Relaxed surfaces of BaLaPd2Sb2 (P-3m1)

Miller indices refer to the conventional cell with roughly a = 4.6 Å, c = 9.1 Å. A slab's termination, or an adsorbate's site, needn't be the most stable one. Unless it was free, the lattice is the bulk crystal's, which may come from another functional.

A (10-12) slab (3 Ba, 3 La, 6 Pd and 6 Sb atoms), relaxed in r2SCAN:
18
Lattice="4.6064 0 0 0 12.1159 0 0 0 23.0115" pbc="T T F"
Sb 2.303 3.964 7.951
Ba 0 6.736 8.366
Pd 0 10.678 8.62
La 2.303 0.781 8.831
Sb 2.303 9.484 8.82
Pd 0 3.067 8.915
Pd 2.303 7.953 11.003
Sb 0 1.55 11.105
Ba 2.303 4.235 11.506
La 0 10.293 11.506
Sb 0 6.92 11.907
Pd 2.303 0.516 12.008
Pd 0 5.403 14.096
La 2.303 7.689 14.18
Sb 2.303 11.102 14.191
Pd 0 9.908 14.391
Ba 0 1.733 14.646
Sb 2.303 4.506 15.06

A (10-12) slab with CO added as an adsorbate (6 Ba, 1 C, 6 La, 1 O, 12 Pd and 12 Sb atoms), relaxed in r2SCAN with the first 20 atoms held:
38
Lattice="9.2129 0 0 0 12.1159 0 0 0 23.0115" pbc="T T F"
Sb 2.303 3.964 6.701
Sb 6.91 3.964 6.701
Ba 0 6.736 7.116
Ba 4.606 6.736 7.116
Pd 0 10.678 7.37
Pd 4.606 10.678 7.37
La 2.303 0.781 7.581
La 6.91 0.781 7.581
Sb 2.303 9.484 7.57
Sb 6.91 9.484 7.57
Pd 0 3.067 7.665
Pd 4.606 3.067 7.665
Pd 2.303 7.953 9.753
Pd 6.91 7.953 9.753
Sb 0 1.55 9.855
Sb 4.606 1.55 9.855
Ba 2.303 4.235 10.256
Ba 6.91 4.235 10.256
La 0 10.293 10.256
La 4.606 10.293 10.256
Sb 0 6.933 10.686
Sb 4.606 6.924 10.68
Pd 2.297 0.549 10.76
Pd 6.916 0.549 10.76
Pd 0 5.328 12.824
Pd 4.606 5.342 12.83
Sb 2.167 11.03 12.858
Sb 7.045 11.03 12.857
La 2.299 7.666 12.971
La 6.912 7.666 12.97
Pd 4.606 10.052 13.105
Ba 4.605 1.628 13.373
Ba 0 1.741 13.399
Sb 2.312 4.48 13.798
Sb 6.899 4.48 13.796
Pd 0 9.714 13.786
C 9.197 8.558 15.272
O 9.176 8.074 16.318

A (10-12) slab with CO added as an adsorbate (6 Ba, 1 C, 6 La, 1 O, 12 Pd and 12 Sb atoms), relaxed in r2SCAN with the first 20 atoms held:
38
Lattice="9.2129 0 0 0 12.1159 0 0 0 23.0115" pbc="T T F"
Sb 2.303 3.964 6.701
Sb 6.91 3.964 6.701
Ba 0 6.736 7.116
Ba 4.606 6.736 7.116
Pd 0 10.678 7.37
Pd 4.606 10.678 7.37
La 2.303 0.781 7.581
La 6.91 0.781 7.581
Sb 2.303 9.484 7.57
Sb 6.91 9.484 7.57
Pd 0 3.067 7.665
Pd 4.606 3.067 7.665
Pd 2.303 7.953 9.753
Pd 6.91 7.953 9.753
Sb 0 1.55 9.855
Sb 4.606 1.55 9.855
Ba 2.303 4.235 10.256
Ba 6.91 4.235 10.256
La 0 10.293 10.256
La 4.606 10.293 10.256
Sb 4.606 6.908 10.667
Pd 2.308 0.522 10.772
Pd 6.905 0.522 10.771
Sb 0 7.059 10.952
Pd 4.606 5.231 12.799
Pd 0 9.291 12.766
Sb 2.324 10.912 12.834
Sb 6.889 10.911 12.832
Pd -0.001 5.214 12.858
La 2.481 7.531 13.099
La 6.73 7.531 13.099
Ba -0.001 1.521 13.376
Ba 4.607 1.58 13.376
Sb 2.298 4.339 13.798
Sb 6.913 4.341 13.8
Pd 4.605 9.751 13.772
C 4.613 8.714 15.345
O 4.626 8.394 16.454

A (10-12) slab (6 Ba, 6 La, 12 Pd and 12 Sb atoms), relaxed in r2SCAN with the first 20 atoms held:
36
Lattice="9.2129 0 0 0 12.1159 0 0 0 23.0115" pbc="T T F"
Sb 2.303 3.964 6.701
Sb 6.91 3.964 6.701
Ba 0 6.736 7.116
Ba 4.606 6.736 7.116
Pd 0 10.678 7.37
Pd 4.606 10.678 7.37
La 2.303 0.781 7.581
La 6.91 0.781 7.581
Sb 2.303 9.484 7.57
Sb 6.91 9.484 7.57
Pd 0 3.067 7.665
Pd 4.606 3.067 7.665
Pd 2.303 7.953 9.753
Pd 6.91 7.953 9.753
Sb 0 1.55 9.855
Sb 4.606 1.55 9.855
Ba 2.303 4.235 10.256
Ba 6.91 4.235 10.256
La 0 10.293 10.256
La 4.606 10.293 10.256
Sb 0 6.91 10.649
Sb 4.606 6.917 10.657
Pd 2.303 0.517 10.759
Pd 6.909 0.517 10.759
Pd -0.001 5.393 12.842
Pd 4.606 5.392 12.842
La 2.296 7.706 12.915
La 6.916 7.706 12.915
Sb 2.301 11.111 12.941
Sb 6.911 11.112 12.94
Pd 4.606 9.925 13.144
Pd -0.001 9.932 13.173
Ba 0 1.758 13.392
Ba 4.606 1.751 13.394
Sb 2.303 4.53 13.811
Sb 6.908 4.53 13.811

A (01-12) slab (3 Ba, 3 La, 6 Pd and 6 Sb atoms), relaxed in r2SCAN:
18
Lattice="4.6064 0 0 0 12.1159 0 0 0 23.123" pbc="T T F"
Sb 0 8.456 8.22
Pd 2.303 2.666 8.335
Ba 0 12.064 8.601
La 2.303 6.134 8.73
Sb 0 3.701 8.771
Pd 2.303 9.376 9.152
Pd 0 5.317 10.917
Sb 2.303 11.17 11.103
Ba 2.303 2.627 11.561
La 0 8.685 11.561
Sb 2.303 6.2 12.02
Pd 0 12.053 12.206
Pd 2.303 7.994 13.971
Sb 0 1.553 14.352
La 2.303 11.236 14.393
Ba 0 5.306 14.522
Pd 2.303 2.588 14.788
Sb 0 8.914 14.903

A (01-12) slab with CO added as an adsorbate (6 Ba, 1 C, 6 La, 1 O, 12 Pd and 12 Sb atoms), relaxed in r2SCAN with the first 20 atoms held:
38
Lattice="9.2129 0 0 0 12.1159 0 0 0 23.123" pbc="T T F"
Sb 0 8.456 6.97
Sb 4.606 8.456 6.97
Pd 2.303 2.666 7.085
Pd 6.91 2.666 7.085
Ba 0 12.064 7.351
Ba 4.606 12.064 7.351
Sb 0 3.701 7.521
Sb 4.606 3.701 7.521
La 2.303 6.134 7.48
La 6.91 6.134 7.48
Pd 2.303 9.376 7.902
Pd 6.91 9.376 7.902
Pd 0 5.317 9.667
Pd 4.606 5.317 9.667
Sb 2.303 11.17 9.853
Sb 6.91 11.17 9.853
Ba 2.303 2.627 10.311
Ba 6.91 2.627 10.311
La 0 8.685 10.311
La 4.606 8.685 10.311
Sb 2.301 6.196 10.792
Sb 6.907 6.195 10.789
Pd 4.598 12.01 10.943
Pd 0.009 12.017 10.951
Pd 2.309 8.006 12.734
Pd 6.916 8.009 12.725
Sb 4.508 1.58 13.045
Sb 0.129 1.594 13.055
La 2.311 11.255 13.131
La 6.921 11.308 13.124
Ba 4.594 5.278 13.34
Pd 6.923 2.427 13.429
Ba 9.192 5.305 13.351
Sb 9.211 8.914 13.648
Sb 4.621 8.901 13.654
Pd 2.324 2.738 14.039
C 2.138 4.083 15.317
O 1.835 4.913 16.076

A (01-12) slab (6 Ba, 6 La, 12 Pd and 12 Sb atoms), relaxed in r2SCAN with the first 20 atoms held:
36
Lattice="9.2129 0 0 0 12.1159 0 0 0 23.123" pbc="T T F"
Sb 0 8.456 6.97
Sb 4.606 8.456 6.97
Pd 2.303 2.666 7.085
Pd 6.91 2.666 7.085
Ba 0 12.064 7.351
Ba 4.606 12.064 7.351
Sb 0 3.701 7.521
Sb 4.606 3.701 7.521
La 2.303 6.134 7.48
La 6.91 6.134 7.48
Pd 2.303 9.376 7.902
Pd 6.91 9.376 7.902
Pd 0 5.317 9.667
Pd 4.606 5.317 9.667
Sb 2.303 11.17 9.853
Sb 6.91 11.17 9.853
Ba 2.303 2.627 10.311
Ba 6.91 2.627 10.311
La 0 8.685 10.311
La 4.606 8.685 10.311
Sb 2.303 6.203 10.772
Sb 6.91 6.202 10.773
Pd 0 12.041 10.95
Pd 4.606 12.041 10.95
Pd 2.303 7.988 12.734
Pd 6.91 7.987 12.733
Sb 0 1.552 13.099
Sb 4.607 1.552 13.099
La 2.303 11.234 13.129
La 6.91 11.231 13.129
Ba 0.001 5.269 13.272
Ba 4.606 5.269 13.272
Pd 2.303 2.565 13.54
Pd 6.91 2.573 13.527
Sb 0 8.886 13.665
Sb 4.606 8.886 13.665

A (10-12) slab with H added as an adsorbate (6 Ba, 1 H, 6 La, 12 Pd and 12 Sb atoms), relaxed in r2SCAN with the first 20 atoms held:
37
Lattice="9.2129 0 0 0 12.1159 0 0 0 23.0115" pbc="T T F"
Sb 2.303 3.964 6.701
Sb 6.91 3.964 6.701
Ba 0 6.736 7.116
Ba 4.606 6.736 7.116
Pd 0 10.678 7.37
Pd 4.606 10.678 7.37
La 2.303 0.781 7.581
La 6.91 0.781 7.581
Sb 2.303 9.484 7.57
Sb 6.91 9.484 7.57
Pd 0 3.067 7.665
Pd 4.606 3.067 7.665
Pd 2.303 7.953 9.753
Pd 6.91 7.953 9.753
Sb 0 1.55 9.855
Sb 4.606 1.55 9.855
Ba 2.303 4.235 10.256
Ba 6.91 4.235 10.256
La 0 10.293 10.256
La 4.606 10.293 10.256
Sb 0 6.871 10.632
Pd 2.305 0.543 10.753
Pd 6.908 0.542 10.753
Sb 4.606 7.057 10.976
Pd 0 5.215 12.789
Pd 4.607 9.279 12.75
Sb 2.332 10.973 12.822
Sb 6.881 10.972 12.823
Pd 4.607 5.24 12.895
La 2.053 7.59 13.118
La 7.161 7.59 13.119
Ba 0 1.533 13.372
Ba 4.607 1.571 13.386
Pd 0 9.84 13.475
Sb 2.302 4.36 13.785
Sb 6.911 4.36 13.785
H 0.001 8.345 14.364

A (10-12) slab with H added as an adsorbate (6 Ba, 1 H, 6 La, 12 Pd and 12 Sb atoms), relaxed in r2SCAN with the first 20 atoms held:
37
Lattice="9.2129 0 0 0 12.1159 0 0 0 23.0115" pbc="T T F"
Sb 2.303 3.964 6.701
Sb 6.91 3.964 6.701
Ba 0 6.736 7.116
Ba 4.606 6.736 7.116
Pd 0 10.678 7.37
Pd 4.606 10.678 7.37
La 2.303 0.781 7.581
La 6.91 0.781 7.581
Sb 2.303 9.484 7.57
Sb 6.91 9.484 7.57
Pd 0 3.067 7.665
Pd 4.606 3.067 7.665
Pd 2.303 7.953 9.753
Pd 6.91 7.953 9.753
Sb 0 1.55 9.855
Sb 4.606 1.55 9.855
Ba 2.303 4.235 10.256
Ba 6.91 4.235 10.256
La 0 10.293 10.256
La 4.606 10.293 10.256
Sb 0.009 6.871 10.606
Pd 2.301 0.465 10.791
Pd 6.911 0.493 10.796
Sb 4.599 7.046 10.922
Pd 9.203 5.303 12.826
Pd 4.605 9.216 12.765
Pd 4.581 5.286 12.908
Sb 2.415 10.919 12.935
La 2.107 7.528 13.037
La 7.126 7.613 12.963
Sb 6.762 10.979 12.95
Pd 9.183 9.972 13.17
Ba 0.037 1.502 13.376
Ba 4.536 1.576 13.392
Sb 2.28 4.331 13.825
Sb 6.899 4.301 13.801
H 6.943 4.54 15.496

A (10-12) slab (6 Ba, 6 La, 12 Pd and 12 Sb atoms), relaxed in r2SCAN with the first 20 atoms held:
36
Lattice="9.2129 0 0 0 12.1159 0 0 0 23.0115" pbc="T T F"
Sb 2.303 3.964 6.701
Sb 6.91 3.964 6.701
Ba 0 6.736 7.116
Ba 4.606 6.736 7.116
Pd 0 10.678 7.37
Pd 4.606 10.678 7.37
La 2.303 0.781 7.581
La 6.91 0.781 7.581
Sb 2.303 9.484 7.57
Sb 6.91 9.484 7.57
Pd 0 3.067 7.665
Pd 4.606 3.067 7.665
Pd 2.303 7.953 9.753
Pd 6.91 7.953 9.753
Sb 0 1.55 9.855
Sb 4.606 1.55 9.855
Ba 2.303 4.235 10.256
Ba 6.91 4.235 10.256
La 0 10.293 10.256
La 4.606 10.293 10.256
Sb 0 6.881 10.616
Pd 2.302 0.494 10.788
Pd 6.91 0.494 10.788
Sb 4.606 7.056 10.938
Pd 0 5.295 12.811
Pd 4.606 9.236 12.769
Pd 4.606 5.276 12.885
Sb 2.436 10.986 12.937
Sb 6.777 10.986 12.937
La 2.088 7.602 13.039
La 7.125 7.602 13.039
Pd 0 10.01 13.175
Ba 0 1.603 13.377
Ba 4.606 1.666 13.398
Sb 2.297 4.413 13.815
Sb 6.916 4.413 13.815

A (10-12) slab with S added as an adsorbate (6 Ba, 6 La, 12 Pd, 1 S and 12 Sb atoms), relaxed in r2SCAN with the first 20 atoms held:
37
Lattice="9.2129 0 0 0 12.1159 0 0 0 23.0115" pbc="T T F"
Sb 2.303 3.964 6.701
Sb 6.91 3.964 6.701
Ba 0 6.736 7.116
Ba 4.606 6.736 7.116
Pd 0 10.678 7.37
Pd 4.606 10.678 7.37
La 2.303 0.781 7.581
La 6.91 0.781 7.581
Sb 2.303 9.484 7.57
Sb 6.91 9.484 7.57
Pd 0 3.067 7.665
Pd 4.606 3.067 7.665
Pd 2.303 7.953 9.753
Pd 6.91 7.953 9.753
Sb 0 1.55 9.855
Sb 4.606 1.55 9.855
Ba 2.303 4.235 10.256
Ba 6.91 4.235 10.256
La 0 10.293 10.256
La 4.606 10.293 10.256
Pd 2.306 0.589 10.716
Pd 6.907 0.589 10.716
Sb 0 6.889 10.695
Sb 4.606 6.916 10.681
Pd 4.606 5.365 12.881
Sb 2.213 11.176 12.852
Sb 7 11.176 12.852
La 2.336 7.776 13.042
La 6.877 7.776 13.042
Pd 0 5.571 13.106
Pd 4.606 10.117 13.119
Ba 4.606 1.67 13.403
Ba 0 1.754 13.393
Pd 0 9.949 13.444
Sb 2.317 4.453 13.701
Sb 6.896 4.453 13.701
S 0 7.778 14.494

A (10-12) slab with S added as an adsorbate (6 Ba, 6 La, 12 Pd, 1 S and 12 Sb atoms), relaxed in r2SCAN with the first 20 atoms held:
37
Lattice="9.2129 0 0 0 12.1159 0 0 0 23.0115" pbc="T T F"
Sb 2.303 3.964 6.701
Sb 6.91 3.964 6.701
Ba 0 6.736 7.116
Ba 4.606 6.736 7.116
Pd 0 10.678 7.37
Pd 4.606 10.678 7.37
La 2.303 0.781 7.581
La 6.91 0.781 7.581
Sb 2.303 9.484 7.57
Sb 6.91 9.484 7.57
Pd 0 3.067 7.665
Pd 4.606 3.067 7.665
Pd 2.303 7.953 9.753
Pd 6.91 7.953 9.753
Sb 0 1.55 9.855
Sb 4.606 1.55 9.855
Ba 2.303 4.235 10.256
Ba 6.91 4.235 10.256
La 0 10.293 10.256
La 4.606 10.293 10.256
Pd 2.298 0.557 10.73
Pd 6.914 0.557 10.729
Sb 4.606 6.897 10.715
Sb 0 7.076 11.025
Pd 4.606 5.144 12.796
Pd -0.001 9.314 12.76
Sb 2.269 10.982 12.776
Sb 6.943 10.982 12.776
Pd 0 5.232 12.909
La 2.563 7.568 13.302
La 6.65 7.568 13.302
Ba 0 1.542 13.407
Ba 4.606 1.519 13.387
Pd 4.606 10.066 13.53
Sb 2.294 4.294 13.753
Sb 6.919 4.295 13.753
S 4.606 8.169 15.005

A (01-12) slab with H added as an adsorbate (6 Ba, 1 H, 6 La, 12 Pd and 12 Sb atoms), relaxed in r2SCAN with the first 20 atoms held:
37
Lattice="9.2129 0 0 0 12.1159 0 0 0 23.123" pbc="T T F"
Sb 0 8.456 6.97
Sb 4.606 8.456 6.97
Pd 2.303 2.666 7.085
Pd 6.91 2.666 7.085
Ba 0 12.064 7.351
Ba 4.606 12.064 7.351
Sb 0 3.701 7.521
Sb 4.606 3.701 7.521
La 2.303 6.134 7.48
La 6.91 6.134 7.48
Pd 2.303 9.376 7.902
Pd 6.91 9.376 7.902
Pd 0 5.317 9.667
Pd 4.606 5.317 9.667
Sb 2.303 11.17 9.853
Sb 6.91 11.17 9.853
Ba 2.303 2.627 10.311
Ba 6.91 2.627 10.311
La 0 8.685 10.311
La 4.606 8.685 10.311
Sb 2.303 6.219 10.763
Sb 6.91 6.178 10.8
Pd 0.002 11.994 10.93
Pd 4.605 11.994 10.93
Pd 2.303 8.006 12.726
Pd 6.91 7.989 12.736
Sb 0.093 1.524 13.049
Sb 4.513 1.524 13.049
La 2.303 11.248 13.144
La 6.91 11.264 13.124
Ba 0.062 5.258 13.374
Ba 4.544 5.258 13.374
Pd 6.91 2.404 13.474
Pd 2.303 2.739 13.711
Sb 4.612 8.882 13.653
Sb 9.208 8.882 13.653
H 2.303 4.266 14.464

A (01-12) slab with H added as an adsorbate (6 Ba, 1 H, 6 La, 12 Pd and 12 Sb atoms), relaxed in r2SCAN with the first 20 atoms held:
37
Lattice="9.2129 0 0 0 12.1159 0 0 0 23.123" pbc="T T F"
Sb 0 8.456 6.97
Sb 4.606 8.456 6.97
Pd 2.303 2.666 7.085
Pd 6.91 2.666 7.085
Ba 0 12.064 7.351
Ba 4.606 12.064 7.351
Sb 0 3.701 7.521
Sb 4.606 3.701 7.521
La 2.303 6.134 7.48
La 6.91 6.134 7.48
Pd 2.303 9.376 7.902
Pd 6.91 9.376 7.902
Pd 0 5.317 9.667
Pd 4.606 5.317 9.667
Sb 2.303 11.17 9.853
Sb 6.91 11.17 9.853
Ba 2.303 2.627 10.311
Ba 6.91 2.627 10.311
La 0 8.685 10.311
La 4.606 8.685 10.311
Sb 2.302 6.211 10.777
Sb 6.911 6.211 10.777
Pd 4.606 12.098 10.948
Pd 0 11.998 10.988
Pd 2.275 8.125 12.643
Pd 6.938 8.125 12.643
Sb 0 1.534 13.121
Sb 4.606 1.653 13.099
La 2.39 11.321 13.144
La 6.823 11.321 13.144
Ba 0 5.272 13.222
Ba 4.606 5.355 13.255
Pd 2.277 2.621 13.518
Pd 6.936 2.621 13.518
Sb 4.606 8.949 13.678
Sb 0 8.963 13.765
H 0 7.862 15.096

A (01-12) slab with S added as an adsorbate (6 Ba, 6 La, 12 Pd, 1 S and 12 Sb atoms), relaxed in r2SCAN with the first 20 atoms held:
37
Lattice="9.2129 0 0 0 12.1159 0 0 0 23.123" pbc="T T F"
Sb 0 8.456 6.97
Sb 4.606 8.456 6.97
Pd 2.303 2.666 7.085
Pd 6.91 2.666 7.085
Ba 0 12.064 7.351
Ba 4.606 12.064 7.351
Sb 0 3.701 7.521
Sb 4.606 3.701 7.521
La 2.303 6.134 7.48
La 6.91 6.134 7.48
Pd 2.303 9.376 7.902
Pd 6.91 9.376 7.902
Pd 0 5.317 9.667
Pd 4.606 5.317 9.667
Sb 2.303 11.17 9.853
Sb 6.91 11.17 9.853
Ba 2.303 2.627 10.311
Ba 6.91 2.627 10.311
La 0 8.685 10.311
La 4.606 8.685 10.311
Sb 2.297 6.178 10.783
Sb 6.916 6.178 10.783
Pd 4.606 12.048 10.934
Pd 0 12.077 11.002
Pd 2.32 7.965 12.725
Pd 6.893 7.965 12.725
Sb 0 1.699 13.045
Sb 4.606 1.529 13.093
La 2.254 11.239 13.218
La 6.959 11.239 13.217
Ba 0.001 5.296 13.328
Ba 4.607 5.3 13.293
Pd 2.319 2.625 13.467
Pd 6.894 2.626 13.465
Sb 0 8.736 13.623
Sb 4.607 8.91 13.66
S 0 12.059 14.817

A (01-12) slab with S added as an adsorbate (6 Ba, 6 La, 12 Pd, 1 S and 12 Sb atoms), relaxed in r2SCAN with the first 20 atoms held:
37
Lattice="9.2129 0 0 0 12.1159 0 0 0 23.123" pbc="T T F"
Sb 0 8.456 6.97
Sb 4.606 8.456 6.97
Pd 2.303 2.666 7.085
Pd 6.91 2.666 7.085
Ba 0 12.064 7.351
Ba 4.606 12.064 7.351
Sb 0 3.701 7.521
Sb 4.606 3.701 7.521
La 2.303 6.134 7.48
La 6.91 6.134 7.48
Pd 2.303 9.376 7.902
Pd 6.91 9.376 7.902
Pd 0 5.317 9.667
Pd 4.606 5.317 9.667
Sb 2.303 11.17 9.853
Sb 6.91 11.17 9.853
Ba 2.303 2.627 10.311
Ba 6.91 2.627 10.311
La 0 8.685 10.311
La 4.606 8.685 10.311
Sb 2.303 6.178 10.806
Sb 6.91 6.202 10.789
Pd 4.611 11.974 10.899
Pd 9.209 11.974 10.899
Pd 2.303 8.007 12.718
Pd 6.91 8.013 12.73
Sb 4.708 1.508 12.971
Sb 9.111 1.509 12.971
La 2.303 11.262 13.129
La 6.91 11.208 13.155
Pd 2.303 2.299 13.525
Ba 4.665 5.29 13.534
Ba 9.155 5.29 13.534
Sb 0.011 8.897 13.644
Sb 4.596 8.897 13.645
Pd 6.909 2.511 13.901
S 6.911 4.406 15.203

A (01-12) slab with S added as an adsorbate (6 Ba, 6 La, 12 Pd, 1 S and 12 Sb atoms), relaxed in r2SCAN with the first 20 atoms held:
37
Lattice="9.2129 0 0 0 12.1159 0 0 0 23.123" pbc="T T F"
Sb 0 8.456 6.97
Sb 4.606 8.456 6.97
Pd 2.303 2.666 7.085
Pd 6.91 2.666 7.085
Ba 0 12.064 7.351
Ba 4.606 12.064 7.351
Sb 0 3.701 7.521
Sb 4.606 3.701 7.521
La 2.303 6.134 7.48
La 6.91 6.134 7.48
Pd 2.303 9.376 7.902
Pd 6.91 9.376 7.902
Pd 0 5.317 9.667
Pd 4.606 5.317 9.667
Sb 2.303 11.17 9.853
Sb 6.91 11.17 9.853
Ba 2.303 2.627 10.311
Ba 6.91 2.627 10.311
La 0 8.685 10.311
La 4.606 8.685 10.311
Sb 2.304 6.198 10.772
Sb 6.909 6.199 10.773
Pd 4.606 12.043 10.931
Pd 0 11.987 10.965
Pd 2.295 8.075 12.661
Pd 6.918 8.076 12.662
Sb 0 1.714 12.858
Sb 4.606 1.557 13.043
Ba 0 5.167 13.232
La 2.233 11.211 13.243
La 6.98 11.211 13.243
Ba 4.606 5.337 13.269
Pd 2.303 2.475 13.634
Pd 6.91 2.474 13.634
Sb 4.606 8.918 13.683
Sb 0 8.513 13.849
S 0 10.739 14.941

A (10-12) slab (5 Ba, 5 La, 10 Pd and 10 Sb atoms), relaxed in r2SCAN+rVV10:
30
Lattice="4.5907 0 0 0 12.0356 0 0 0 28.9363" pbc="T T F"
Sb 2.295 4.288 7.93
La 2.295 1.078 8.465
Ba 0 7.039 8.493
Pd 0 3.3 8.861
Sb 2.295 9.733 8.998
Pd 0 11.234 9.129
Sb 0 1.423 10.765
Pd 2.295 7.945 11.042
Ba 2.295 4.216 11.46
La 0 10.11 11.713
Pd 2.295 0.568 11.815
Sb 0 6.875 12.05
Sb 2.295 10.938 13.935
Pd 0 5.125 14.034
Ba 0 1.53 14.468
La 2.295 7.548 14.468
Pd 0 9.97 14.903
Sb 2.295 4.157 15.002
Sb 0 8.22 16.886
Pd 2.295 2.491 17.121
La 0 4.985 17.224
Ba 2.295 10.879 17.476
Pd 2.295 7.15 17.894
Sb 0 1.636 18.171
Pd 0 3.861 19.807
Sb 2.295 5.362 19.938
Pd 0 11.796 20.076
Ba 0 8.056 20.443
La 2.295 1.982 20.471
Sb 2.295 10.807 21.007

A (12-34) slab (9 Ba, 9 La, 18 Pd and 18 Sb atoms), relaxed in r2SCAN+rVV10:
54
Lattice="12.0356 0 0 5.253 10.9511 0 0 0 27.3064" pbc="T T F"
Sb 8.931 6.412 8.173
Ba 11.685 4.005 8.719
La 8.82 9.572 8.845
Sb 11.948 9.651 9.09
Sb 2.422 1.621 9.152
Pd 7.67 4.347 9.284
Pd 3.518 3.968 9.404
Pd 10.978 7.22 9.68
Pd 7.001 7.183 9.875
Ba 14.575 7.412 9.853
La 5.822 1.822 10.008
Sb 9.162 2.331 10.341
Sb 5.441 5.198 10.565
Pd 13.625 10.794 10.785
Ba 11.944 0.161 11.134
Pd 3.501 0.317 11.364
La 8.833 5.535 11.544
Sb 12.089 5.826 11.677
Sb 7.808 8.799 11.875
Pd 10.974 3.376 12.082
Ba 2.661 3.521 12.388
La 11.267 9.071 12.382
Pd 6.258 3.769 12.67
Sb 14.687 9.355 12.726
Sb 5.305 1.294 13.176
Pd 13.837 6.86 13.356
La 8.644 1.627 13.653
Ba 5.253 7.102 13.653
Pd 8.705 7.345 13.95
Sb 11.983 1.96 14.13
Sb 7.855 4.849 14.581
Pd 16.284 10.436 14.636
La 11.275 5.134 14.924
Ba 7.845 10.684 14.918
Pd 11.567 10.828 15.225
Sb 2.698 5.406 15.432
Sb 10.453 8.379 15.63
La 13.709 8.67 15.763
Pd 1.752 2.936 15.942
Ba 5.344 3.093 16.172
Pd 8.917 3.41 16.521
Sb 5.065 9.007 16.741
Sb 8.127 0.923 16.966
La 11.467 1.431 17.299
Pd 3.505 7.021 17.431
Ba 7.967 6.793 17.453
Pd 11.563 6.985 17.626
Pd 6.988 10.236 17.903
Pd 14.871 9.857 18.023
Sb 2.831 1.632 18.154
Sb 10.593 4.554 18.216
La 13.722 4.632 18.462
Ba 10.857 10.2 18.587
Sb 13.611 7.793 19.133

A (11-20) slab (5 Ba, 5 La, 10 Pd and 10 Sb atoms), relaxed in r2SCAN+rVV10:
30
Lattice="7.9513 0 0 0 9.0351 0 0 0 24.9813" pbc="T T F"
Sb 5.356 2.61 7.794
Sb 2.595 6.425 7.794
Ba 0 0 7.981
Pd 2.869 3.624 8.13
La 0 4.518 8.101
Pd 5.082 5.411 8.13
Ba 3.976 0 9.968
Sb 1.374 2.371 10.145
Pd 6.64 2.447 10.139
Pd 1.312 6.588 10.139
Sb 6.577 6.665 10.145
La 3.976 4.518 10.546
Ba 0 0 12.491
Sb 5.378 2.216 12.491
Pd 2.669 2.409 12.491
La 0 4.518 12.491
Pd 5.282 6.627 12.491
Sb 2.573 6.819 12.491
La 3.976 4.518 14.435
Sb 1.374 2.371 14.836
Pd 6.64 2.447 14.842
Pd 1.312 6.588 14.842
Sb 6.577 6.665 14.836
Ba 3.976 0 15.013
Pd 2.869 3.624 16.852
La 0 4.518 16.88
Pd 5.082 5.411 16.852
Ba 0 0 17
Sb 5.356 2.61 17.187
Sb 2.595 6.425 17.187

A (01-12) slab (5 Ba, 5 La, 10 Pd and 10 Sb atoms), relaxed in r2SCAN+rVV10:
30
Lattice="4.5907 0 0 0 12.0356 0 0 0 29.0352" pbc="T T F"
Sb 0 8.408 8.21
Pd 2.295 2.608 8.281
Ba 0 11.972 8.599
Sb 0 3.648 8.729
La 2.295 6.093 8.696
Pd 2.295 9.325 9.146
Pd 0 5.292 10.835
Sb 2.295 11.057 11.136
Ba 2.295 2.629 11.509
La 0 8.597 11.573
Sb 2.295 6.147 11.966
Pd 0 11.914 12.144
Pd 2.295 8.003 13.865
Sb 0 1.672 14.096
Ba 0 5.253 14.518
La 2.295 11.271 14.518
Sb 0 8.833 14.939
Pd 2.295 2.503 15.17
Pd 0 10.628 16.891
Sb 2.295 4.359 17.069
La 0 1.909 17.462
Ba 2.295 7.877 17.526
Sb 2.295 11.485 17.899
Pd 0 5.214 18.2
Pd 2.295 1.181 19.89
La 2.295 4.413 20.339
Sb 0 6.857 20.306
Ba 0 10.569 20.436
Sb 0 2.098 20.825
Pd 2.295 7.897 20.754

A (10-13) slab (10 Ba, 10 La, 20 Pd and 20 Sb atoms), relaxed in r2SCAN+rVV10 with the first 18 atoms held:
60
Lattice="9.1813 0 0 2.2953 14.9628 0 0 0 27.8033" pbc="T T F"
Pd 2.295 5.01 12.319
Pd 6.886 5.01 12.319
Ba 2.295 8.625 12.701
Ba 6.886 8.625 12.701
Pd 2.295 12.24 13.084
Pd 6.886 12.24 13.084
Sb 4.591 11.138 13.824
Sb 9.181 11.138 13.824
La 4.591 14.522 13.902
La 9.181 14.522 13.902
Sb 2.295 2.943 13.979
Sb 6.886 2.943 13.979
Pd 4.591 1.841 14.72
Pd 9.181 1.841 14.72
Ba 4.591 5.456 15.102
Ba 9.181 5.456 15.102
Pd 4.591 9.071 15.484
Pd 9.181 9.071 15.484
Ba 9.182 0.697 8.124
Sb 2.36 2.821 9.037
Sb 6.821 2.815 9.041
La 2.282 6.191 9.133
La 6.9 6.17 9.126
Sb 2.293 9.405 9.195
Sb 6.887 9.368 9.194
Pd 9.183 4.19 9.437
Pd 4.588 4.329 9.456
Pd 4.584 8.247 9.941
Pd 9.187 8.237 9.948
Ba 4.617 11.781 10.351
Ba 9.155 11.782 10.351
Pd 2.275 0.59 10.612
Pd 6.906 0.587 10.615
Sb 2.296 14.252 11.329
Sb 6.885 14.29 11.347
Sb 4.592 6.097 11.511
Sb 9.181 6.053 11.476
La 4.59 2.551 11.653
La 9.181 2.558 11.712
La 6.886 11.522 16.092
La 2.296 11.53 16.151
Sb 2.294 7.983 16.293
Sb 6.887 8.028 16.327
Sb 2.296 14.753 16.457
Sb 6.885 14.792 16.474
Pd 4.611 13.491 17.191
Pd 9.161 13.493 17.188
Ba 2.269 2.3 17.452
Ba 6.913 2.298 17.452
Pd 2.302 5.833 17.862
Pd 6.88 5.843 17.855
Pd 2.298 9.752 18.347
Pd 6.885 9.89 18.366
Sb 4.593 4.676 18.608
Sb 9.18 4.712 18.609
La 4.604 7.89 18.67
La 9.167 7.91 18.678
Sb 4.526 11.259 18.766
Sb 9.247 11.265 18.763
Ba 6.885 13.384 19.679
